Relaxed structures: F-43m InAs(111)A on P-3m1 CaMg2As2(0001)

4 cells of InAs(111)A on 4 of CaMg2As2(0001), with [01-1] along [11-20]; the film is strained by +0.7% and +0.7% in the plane and −0.5% along its normal. The learned potential PET-MAD placed the film on the substrate, for up to three pairs of terminations. DFT then relaxed up to 6 Å on each side of the interface, with the rest of the substrate held and the rest of the film rigid, and the same atoms of each slab alone.

The interface (52 As, 12 Ca, 28 In and 24 Mg atoms), relaxed in r2SCAN+rVV10:
116
Lattice="8.6709 0 0 -4.3354 7.5092 0 0 0 57.6" pbc="T T F"
Mg 2.165 1.256 6.917
Mg 6.5 1.256 6.917
Mg -0.003 5.011 6.917
Mg 4.333 5.011 6.917
As -0.002 2.506 7.536
As 4.334 2.506 7.536
As -2.17 6.261 7.536
As 2.166 6.261 7.536
Ca 0.004 0.004 9.37
Ca 4.339 0.004 9.37
Ca -2.164 3.759 9.37
Ca 2.171 3.759 9.37
As 2.168 1.251 11.118
As 6.503 1.251 11.118
As 0 5.006 11.118
As 4.336 5.006 11.118
Mg 0 2.503 11.936
Mg 4.335 2.503 11.936
Mg -2.168 6.258 11.936
Mg 2.168 6.258 11.936
Mg 2.168 1.252 13.838
Mg 6.503 1.252 13.838
Mg 0 5.006 13.838
Mg 4.335 5.006 13.838
As 0 2.503 14.657
As 4.335 2.503 14.657
As -2.168 6.258 14.657
As 2.168 6.258 14.657
Ca 0 0 16.437
Ca 4.335 0 16.437
Ca -2.168 3.755 16.437
Ca 2.168 3.755 16.437
As 2.168 1.252 18.217
As 6.503 1.252 18.217
As 0 5.006 18.217
As 4.335 5.006 18.217
Mg 0 2.503 19.035
Mg 4.335 2.503 19.035
Mg -2.168 6.258 19.035
Mg 2.168 6.258 19.035
Mg 2.168 1.252 20.938
Mg 6.503 1.252 20.938
Mg 0 5.006 20.938
Mg 4.335 5.006 20.938
As 0.02 2.491 21.745
As 4.291 2.531 21.741
As 2.188 6.246 21.744
As -2.184 6.267 21.772
Ca 4.341 0.096 23.433
Ca 6.433 3.704 23.439
Ca 8.664 0.002 23.561
Ca 2.179 3.744 23.633
As -0.106 5.085 24.7
As 6.447 1.28 24.924
As 2.173 1.196 25.88
As 4.378 5.027 25.875
Mg -0.282 2.269 26.34
Mg -1.911 6.106 26.268
Mg 2.188 6.583 26.303
Mg 4.524 2.394 26.382
As 0.636 4.609 26.969
In 6.6 1.198 28.635
In 2.019 1.47 28.71
In 4.069 5.031 28.704
In -0.322 5.196 29.317
As 4.329 2.511 29.551
As -2.549 6.479 29.721
As -0.135 2.608 29.861
As 2.011 6.329 29.858
In 4.243 2.562 32.307
In -2.279 6.327 32.402
In -0.069 2.546 32.459
In 2.101 6.306 32.457
As 4.249 0.056 33.263
As 8.584 0.056 33.263
As 2.081 3.811 33.263
As 6.417 3.811 33.263
In 4.249 0.056 35.901
In 8.584 0.056 35.901
In 2.081 3.811 35.901
In 6.417 3.811 35.901
As 2.081 1.308 36.761
As 6.417 1.308 36.761
As -0.086 5.062 36.761
As 4.249 5.062 36.761
In 2.081 1.308 39.399
In 6.417 1.308 39.399
In -0.087 5.062 39.399
In 4.249 5.062 39.399
As -0.087 2.559 40.26
As 4.249 2.559 40.26
As -2.254 6.314 40.26
As 2.081 6.314 40.26
In -0.087 2.559 42.898
In 4.249 2.559 42.898
In -2.254 6.314 42.898
In 2.081 6.314 42.898
As 4.249 0.056 43.759
As 8.584 0.056 43.759
As 2.081 3.811 43.759
As 6.417 3.811 43.759
In 4.266 0.063 46.397
In 8.573 0.061 46.396
In 2.082 3.809 46.385
In 6.42 3.793 46.398
As 6.421 1.305 47.231
As 2.085 1.284 47.263
As -0.103 5.073 47.269
As 4.271 5.07 47.264
In 2.082 1.808 49.848
In 6.42 1.31 49.863
In 0.34 4.819 49.856
In 3.833 4.82 49.855
As -0.139 2.529 51.012
As 4.308 2.526 51.015
As 2.085 6.38 51.01

The strained slab of F-43m InAs(111)A alone (28 As and 28 In atoms), relaxed in r2SCAN+rVV10:
56
Lattice="8.6709 0 0 -4.3354 7.5092 0 0 0 38.4" pbc="T T F"
As 1.998 3.846 7.133
In 1.985 1.609 8.795
In 0.071 4.963 8.796
In 3.926 4.975 8.795
As -2.338 6.349 9.396
In 6.304 1.367 9.828
As -0.159 2.61 10.023
As 4.11 2.627 10.043
As 1.993 6.342 10.02
In -2.35 6.361 12.278
In -0.19 2.601 12.633
In 4.163 2.6 12.646
In 1.986 6.37 12.631
As 4.153 0.103 13.414
As 8.489 0.103 13.414
As 1.986 3.858 13.414
As 6.321 3.858 13.414
In 4.153 0.103 16.052
In 8.489 0.103 16.052
In 1.986 3.858 16.052
In 6.321 3.858 16.052
As 1.986 1.355 16.913
As 6.321 1.355 16.913
As -0.182 5.109 16.913
As 4.153 5.109 16.913
In 1.985 1.355 19.551
In 6.321 1.355 19.551
In -0.182 5.109 19.551
In 4.153 5.109 19.551
As -0.182 2.606 20.412
As 4.153 2.606 20.412
As -2.35 6.361 20.412
As 1.986 6.361 20.412
In -0.182 2.606 23.049
In 4.153 2.606 23.049
In -2.35 6.361 23.049
In 1.986 6.361 23.049
As 4.153 0.103 23.91
As 8.489 0.103 23.91
As 1.986 3.858 23.91
As 6.321 3.858 23.91
In 4.171 0.11 26.548
In 8.477 0.108 26.548
In 6.324 3.84 26.549
In 1.986 3.856 26.536
As 1.989 1.331 27.414
As 6.325 1.352 27.382
As -0.198 5.12 27.421
As 4.175 5.117 27.415
In 6.324 1.357 30.015
In 1.987 1.855 29.999
In 0.245 4.866 30.008
In 3.737 4.867 30.007
As -0.234 2.576 31.164
As 4.212 2.573 31.166
As 1.99 6.426 31.161
